Relaxed surfaces of V3C2As2 (P63/mmc)

Miller indices refer to the conventional cell with roughly a = 3.1 Å, c = 20.7 Å. A slab's termination, or an adsorbate's site, needn't be the most stable one. Unless it was free, the lattice is the bulk crystal's, which may come from another functional.

A (0001) slab (4 As, 4 C and 6 V atoms), relaxed in r2SCAN:
14
Lattice="3.1183 0 0 -1.5591 2.7005 0 0 0 32.3337" pbc="T T F"
As 0 0 7.038
V 1.559 0.9 8.951
C 0 1.8 9.907
V 0 0 11.126
C 1.559 0.9 12.289
V 0 1.8 13.281
As 0 0 14.972
As 0 0 17.362
V 0 1.8 19.052
C 1.559 0.9 20.044
V 0 0 21.208
C 0 1.8 22.426
V 1.559 0.9 23.382
As 0 0 25.295
